Relaxed surfaces of SnMo6Se8 (R-3)

Miller indices refer to the conventional cell with roughly a = 9.6 Å, c = 11.9 Å. A slab's termination, or an adsorbate's site, needn't be the most stable one. Unless it was free, the lattice is the bulk crystal's, which may come from another functional.

A (10-11) slab (24 Mo, 32 Se and 4 Sn atoms), relaxed in r2SCAN with the first 22 atoms held:
60
Lattice="9.6267 0 0 0 9.71 0 0 0 28.2522" pbc="T T F"
Se 1.808 0.697 11.533
Se 6.621 5.552 11.533
Se 8.385 2.492 12.388
Se 3.571 7.347 12.388
Mo 4.151 0.154 12.479
Se 4.813 2.582 12.481
Mo 8.964 5.009 12.479
Se 0 7.437 12.481
Se 1.763 4.321 13.297
Se 6.577 9.176 13.297
Sn 0 0.083 14.126
Sn 4.813 4.938 14.126
Se 3.05 0.7 14.955
Se 7.863 5.555 14.955
Mo 5.476 0.012 15.773
Se 0 2.439 15.771
Mo 0.663 4.867 15.773
Se 4.813 7.294 15.771
Se 6.055 2.528 15.865
Se 1.242 7.383 15.865
Se 3.006 4.324 16.719
Se 7.819 9.179 16.719
Sn 0.438 9.593 7.792
Se 3.143 0.715 8.062
Se 7.995 5.516 8.1
Se 0.025 2.405 8.833
Se 4.886 7.261 8.801
Se 6.052 2.463 9.044
Mo 0.652 4.832 8.977
Se 1.324 7.284 9.046
Mo 5.462 9.681 8.965
Se 2.974 4.223 9.839
Se 7.818 9.117 9.809
Mo 8.094 3.953 10.151
Mo 3.325 8.797 10.155
Mo 3.926 1.696 10.319
Mo 8.746 6.532 10.309
Mo 0.87 3.26 11.098
Mo 5.674 8.119 11.068
Mo 6.349 1.032 11.23
Mo 1.539 5.849 11.264
Mo 8.091 3.989 17.022
Mo 3.274 8.882 16.988
Mo 3.943 1.761 17.154
Mo 8.766 6.611 17.185
Mo 0.887 3.325 17.933
Mo 5.694 8.199 17.943
Mo 6.346 1.068 18.102
Mo 1.489 5.934 18.097
Se 1.84 0.798 18.413
Se 6.622 5.614 18.444
Se 8.388 2.557 19.208
Se 3.49 7.447 19.206
Mo 4.161 0.189 19.276
Mo 8.978 5.05 19.288
Se 4.788 2.616 19.419
Se 9.554 7.47 19.451
Se 1.67 4.306 20.191
Se 6.445 9.214 20.152
Sn 4.375 5.138 20.46

A (3-1-21) slab (24 Mo, 32 Se and 4 Sn atoms), relaxed in r2SCAN with the first 27 atoms held:
60
Lattice="6.8366 0 0 -0.1767 15.3387 0 0 0 29.0226" pbc="T T F"
Mo 2.813 2.028 11.701
Se 5.01 3.5 11.881
Se 5.045 8.416 12.198
Mo 1.47 11.102 12.387
Se 4.192 0.032 12.592
Mo 3.628 12.635 12.675
Mo 2.855 8.98 13.3
Se 2.468 6.244 13.384
Mo 5.014 10.513 13.588
Se 1.438 13.199 13.778
Se 1.65 2.776 14.095
Mo 3.847 4.249 14.275
Sn 6.778 0.078 14.511
Se 0.66 9.678 14.472
Se 5.882 5.817 14.551
Mo 2.695 11.246 14.747
Se 4.892 12.719 14.928
Se 5.104 2.296 15.244
Mo 1.529 4.982 15.434
Se 4.074 9.251 15.639
Mo 3.687 6.515 15.722
Mo 2.914 2.86 16.347
Se 2.527 0.124 16.43
Mo 5.073 4.393 16.635
Se 1.497 7.079 16.825
Se 1.532 11.994 17.141
Mo 3.729 13.467 17.322
Se 2.65 3.189 7.343
Se 1.542 15.074 7.915
Mo 3.875 1.161 8.188
Se 5.961 2.631 8.387
Sn 0.206 12.73 8.743
Se 4.969 14.503 9.023
Mo 1.615 1.885 9.337
Mo 3.814 3.329 9.602
Se 2.46 12.358 10.325
Mo 2.796 15.087 10.252
Mo 5.137 1.263 10.515
Se 1.665 4.067 10.661
Se 1.626 8.937 11.007
Mo 3.748 10.356 11.284
Se 0.788 0.458 11.42
Se 5.817 11.881 11.445
Sn 0.068 6.154 11.883
Sn 6.422 9.222 17.164
Se 0.729 3.615 17.536
Se 5.751 15.049 17.586
Mo 2.778 5.108 17.741
Se 4.911 6.564 18.008
Se 4.86 11.428 18.387
Mo 1.397 14.268 18.485
Se 4.108 3.144 18.677
Mo 3.733 0.44 18.756
Mo 2.715 12.197 19.428
Mo 4.944 13.636 19.665
Se 1.507 0.997 19.941
Se 0.574 12.938 20.626
Mo 2.698 14.438 20.823
Se 4.988 0.45 21.005
Se 3.877 12.358 21.673

A (2-1-13) slab (24 Mo, 32 Se and 4 Sn atoms), relaxed in r2SCAN with the first 27 atoms held:
60
Lattice="6.8366 0 0 0.0589 15.2342 0 0 0 28.5572" pbc="T T F"
Mo 3.091 1.244 11.506
Se 1.827 3.497 11.579
Se 6.118 9.134 11.607
Se 5.281 2.35 12.064
Mo 2.989 5.895 12.315
Mo 1.764 8.255 12.447
Mo 5.308 7.057 13.043
Mo 4.083 9.418 13.175
Se 1.791 12.963 13.425
Se 0.954 6.178 13.882
Se 5.245 11.816 13.91
Mo 3.981 14.069 13.983
Se 2.703 1.175 14.243
Sn 0.118 3.094 14.279
Se 4.369 5.013 14.315
Mo 3.15 7.353 14.574
Se 1.886 9.606 14.647
Se 6.118 0.01 14.675
Se 5.34 8.459 15.132
Mo 3.048 12.004 15.383
Mo 1.823 14.365 15.515
Mo 5.367 13.167 16.11
Mo 4.083 0.293 16.242
Se 1.791 3.839 16.493
Se 1.013 12.288 16.95
Se 5.245 2.691 16.978
Mo 3.981 4.944 17.051
Se 1.751 0.663 7.227
Se 5.165 14.807 7.821
Mo 3.893 1.803 7.907
Se 2.823 4.181 8.027
Sn 0.375 5.486 8.386
Se 6.104 2.957 8.534
Mo 3.059 15.053 9.245
Mo 1.759 2.123 9.353
Mo 5.279 0.931 9.999
Mo 4.033 3.318 10.136
Se 1.772 6.907 10.278
Se 0.925 0.024 10.739
Se 5.185 5.743 10.797
Mo 3.938 7.981 10.983
Se 2.774 10.264 11.135
Se 4.377 14.11 11.242
Sn 6.723 12.178 11.538
Sn 0.388 9.199 17.026
Se 2.736 7.287 17.312
Se 4.362 11.148 17.402
Mo 3.236 13.449 17.583
Se 1.923 0.428 17.746
Se 6.129 6.181 17.825
Se 5.368 14.564 18.259
Mo 3.051 2.83 18.411
Mo 1.766 5.208 18.585
Mo 5.315 4.045 19.215
Mo 4.048 6.354 19.314
Se 0.959 3.17 19.964
Se 4.272 2.056 20.482
Mo 3.148 4.328 20.653
Se 1.939 6.593 20.731
Se 5.283 5.519 21.326

A (11-23) slab (24 Mo, 32 Se and 4 Sn atoms), relaxed in r2SCAN with the first 29 atoms held:
60
Lattice="6.8366 0 0 -0.0589 15.2342 0 0 0 29.1704" pbc="T T F"
Mo 3.847 8.801 11.644
Mo 2.914 6.31 11.777
Se 1.556 2.35 12.371
Se 5.01 1.142 12.677
Se 2.468 10.711 12.706
Mo 1.529 8.314 12.927
Se 0.719 5.792 13.038
Se 5.882 9.521 13.065
Mo 5.073 6.999 13.176
Se 4.133 4.602 13.397
Se 1.591 14.171 13.425
Se 5.045 12.963 13.732
Mo 3.687 9.003 14.326
Mo 2.754 6.512 14.458
Sn 6.719 3.094 14.585
Mo 3.788 14.91 14.712
Mo 2.855 12.419 14.844
Se 1.497 8.459 15.438
Se 4.951 7.252 15.745
Se 2.468 1.586 15.773
Mo 1.47 14.423 15.994
Se 5.882 0.396 16.133
Se 0.66 11.901 16.106
Mo 5.014 13.109 16.244
Se 1.591 5.046 16.493
Se 4.074 10.711 16.465
Se 5.045 3.839 16.8
Mo 3.628 15.112 17.394
Mo 2.695 12.622 17.526
Se 1.775 1.961 7.316
Se 5.128 0.731 7.523
Mo 3.876 2.62 8.587
Mo 2.974 0.234 8.773
Sn 0.353 6.08 9.001
Se 2.607 4.599 9.63
Mo 1.597 2.195 9.865
Se 5.945 3.407 9.915
Se 0.702 14.911 9.967
Mo 5.12 0.859 10.09
Se 4.057 13.716 10.316
Se 1.674 8.196 10.354
Se 5.106 6.907 10.599
Mo 3.768 2.893 11.276
Mo 2.831 0.403 11.434
Sn -0.019 12.611 11.644
Sn 6.51 8.864 17.487
Mo 3.787 5.79 17.741
Mo 2.852 3.275 17.908
Se 1.395 14.477 18.544
Se 4.803 13.263 18.773
Se 2.517 7.711 18.876
Mo 1.51 5.312 19.075
Se 5.863 6.524 19.193
Se 0.68 2.824 19.265
Mo 5.038 3.983 19.298
Se 4.031 1.592 19.513
Mo 3.658 5.968 20.401
Mo 2.759 3.543 20.568
Se 1.515 5.454 21.643
Se 4.863 4.256 21.838

A (4-3-11) slab (30 Mo, 40 Se and 5 Sn atoms), relaxed in r2SCAN with the first 36 atoms held:
75
Lattice="9.71 0 0 4.6891 14.4948 0 0 0 28.7825" pbc="T T F"
Se 4.075 11.448 11.83
Se 4.155 7.816 11.868
Mo 4.701 5.114 12.084
Mo 4.926 1.334 12.158
Se 10.241 9.495 12.412
Se 10.161 13.127 12.374
Se 2.41 1.227 12.735
Se 2.273 4.897 12.71
Mo 5.706 9.677 12.768
Mo 6.446 3.318 13.077
Sn 9.627 6.448 13.256
Mo 3.098 9.578 13.436
Mo 3.838 3.22 13.745
Se 7.271 8 13.802
Se 7.135 11.669 13.777
Se 9.013 3.402 14.1
Se 13.782 14.264 14.138
Mo 4.843 7.782 14.428
Mo 4.618 11.563 14.354
Se 5.389 5.081 14.644
Se 5.469 1.448 14.682
Mo 0.934 1.63 15.038
Se 12.037 7.675 15.005
Se 11.901 11.345 14.98
Mo 6.363 9.767 15.347
Sn 9.544 12.896 15.526
Mo 8.036 1.531 15.706
Se 2.363 3.623 16.047
Mo 3.755 9.668 16.015
Se 7.188 14.448 16.073
Se 9.01 6.217 16.408
Se 8.93 9.85 16.37
Mo 9.556 3.516 16.624
Mo 4.76 14.23 16.698
Se 5.306 11.529 16.914
Se 5.386 7.896 16.952
Se 8.948 12.979 7.301
Se 9.086 9.379 7.39
Mo 10.561 11.296 8.27
Mo 8.048 11.189 8.838
Se 12.141 9.502 9.201
Se 11.991 13.239 9.21
Sn 4.788 7.773 9.27
Se 4.098 4.924 9.509
Se 4.312 1.399 9.582
Mo 9.498 13.18 9.819
Mo 9.674 9.438 9.879
Se 6.993 12.917 10.307
Se 7.146 9.311 10.395
Mo 5.776 3.279 10.534
Mo 11.239 11.354 10.813
Mo 3.248 3.11 11.194
Sn 14.207 14.171 11.264
Se 7.374 1.599 11.428
Se 7.191 5.22 11.424
Mo 8.595 11.295 11.472
Mo 10.584 8.059 17.31
Se 11.965 14.147 17.331
Se 7.11 3.242 17.369
Sn 4.955 5.155 17.497
Mo 1.524 1.736 17.603
Mo 7.934 7.989 17.963
Mo 8.707 1.552 18.269
Se 12.016 9.999 18.373
Se 2.466 6.425 18.461
Mo 9.682 6.148 18.945
Mo 9.488 9.894 18.891
Se 10.159 3.455 19.205
Se 5.369 14.442 19.209
Se 7.056 9.833 19.541
Se 7.187 6.081 19.558
Mo 11.122 8.149 19.937
Mo 8.562 8.035 20.489
Se 10.056 9.937 21.382
Se 10.194 6.37 21.48
